Relaxed crystal structures

Ti2Ir (I4/mmm), relaxed in r2SCAN:
{"group": "I4/mmm", "cell": {"a": 3.061, "c": 9.756}, "sites": [["Ti", "4e", 0, 0, 0.3378], ["Ir", "2a", 0, 0, 0]]}

RuBe2 (I4/mmm), relaxed in r2SCAN:
{"group": "I4/mmm", "cell": {"a": 2.894, "c": 7.151}, "sites": [["Be", "4e", 0, 0, 0.3394], ["Ru", "2a", 0, 0, 0]]}

LiAl2 (I4/mmm), relaxed in r2SCAN:
{"group": "I4/mmm", "cell": {"a": 2.794, "c": 12.697}, "sites": [["Al", "4e", 0, 0, 0.3298], ["Li", "2a", 0, 0, 0]]}
